Relaxed surfaces of LiAgF6 (R-3)

Miller indices refer to the conventional cell with roughly a = 4.8 Å, c = 13.4 Å. A slab's termination, or an adsorbate's site, needn't be the most stable one. Unless it was free, the lattice is the bulk crystal's, which may come from another functional.

A (11-26) slab (7 Ag, 42 F and 7 Li atoms), relaxed in r2SCAN+rVV10:
56
Lattice="7.1711 0 0 -3.271 7.7246 0 0 0 26.9582" pbc="T T F"
F 0.422 6.093 7.097
F 1.331 3.612 7.241
F 2.78 5.579 8.235
Ag 0.998 4.97 8.474
F -0.785 4.342 8.675
F 0.254 1.602 8.847
Li 4.623 5.133 8.759
F -1.978 6.914 8.809
F 0.654 6.36 9.741
F 2.674 1.169 9.937
F 1.608 3.839 9.884
Ag 0.928 0.463 10.166
Li 4.483 0.382 10.312
F 3.09 7.458 10.363
F 5.132 2.273 10.49
F 4.123 4.725 10.528
F 0.57 1.741 11.508
F -1.667 7.005 11.507
F -0.618 4.29 11.576
Li 1.247 3.59 11.782
Ag 4.826 3.565 11.849
F 3.093 2.854 12.105
F 1.875 5.461 12.116
F 4.135 0.206 12.195
F 5.521 2.408 13.171
F 4.507 4.866 13.179
F 3.304 7.454 13.208
Li -2.013 6.739 13.479
Ag 1.573 6.739 13.479
F 1.909 0.888 13.779
F 0.896 3.345 13.787
F -0.158 6.024 13.75
F 4.541 0.293 14.842
F 2.281 5.548 14.763
F 3.324 2.9 14.853
Ag 1.59 2.189 15.11
Li 5.169 2.164 15.176
F -0.136 1.464 15.382
F -1.324 4.012 15.45
F -2.359 6.473 15.451
F 2.293 1.029 16.43
F 1.285 3.481 16.468
Li 1.934 5.372 16.646
F 0.055 6.021 16.595
Ag -1.683 5.29 16.792
F 3.743 4.585 17.021
F 4.809 1.914 17.074
F 2.491 7.119 17.218
F -1.008 4.151 18.112
F -2.048 6.565 18.149
Li 1.794 0.621 18.199
F 0.031 1.412 18.283
Ag 5.418 0.784 18.484
F 3.637 0.175 18.724
F 5.085 2.142 19.718
F 2.724 7.385 19.861

A (2-1-16) slab (7 Ag, 42 F and 7 Li atoms), relaxed in r2SCAN+rVV10:
56
Lattice="7.1711 0 0 -3.271 7.7246 0 0 0 27.9834" pbc="T T F"
F -0.015 2.858 7.139
F 0.882 4.843 8.642
F 2.081 2.497 8.721
F 0.009 7.541 8.861
Ag 0.296 3.098 8.963
F -1.489 3.72 9.161
F -0.305 1.309 9.281
Li 3.83 3.086 9.288
F 4.294 1.693 10.438
F 3.245 4.451 10.475
F 2.055 6.987 10.452
Ag 0.311 7.683 10.701
Li 7.102 0.102 10.769
F 0.617 3.314 10.836
F 1.841 0.667 10.92
F -0.388 5.95 10.967
F 5.315 3.882 12.043
F 4.259 6.334 12.03
F 6.452 1.262 12.151
Li 0.035 4.508 12.278
Ag 3.585 4.591 12.339
F 3.885 0.127 12.576
F 2.921 2.842 12.621
F 1.845 5.275 12.626
F 1.416 0.689 13.667
F 0.351 3.132 13.7
F -0.659 5.744 13.796
Ag -0.315 1.385 13.992
Li 3.271 1.385 13.992
F 3.93 4.75 14.187
F 5.126 2.081 14.316
F 2.92 7.363 14.284
F 2.657 2.643 15.408
F 1.426 5.22 15.358
F 0.35 7.653 15.363
Ag -0.314 5.904 15.644
Li 3.236 5.987 15.705
F 0.09 1.508 15.833
F -2.044 6.613 15.94
F -0.988 4.161 15.953
F 3.659 4.545 17.016
F 4.701 2.103 17.063
F 2.654 7.181 17.148
Li -0.56 2.668 17.214
Ag 2.96 2.812 17.283
F 2.248 1.077 17.545
F 1.216 3.508 17.531
F 0.026 6.043 17.509
F -0.324 1.461 18.703
Li -0.559 7.409 18.696
F -2.411 6.774 18.822
Ag 2.975 7.396 19.02
F 3.262 2.954 19.122
F 4.461 0.273 19.263
F 2.389 5.652 19.341
F 3.286 7.637 20.844
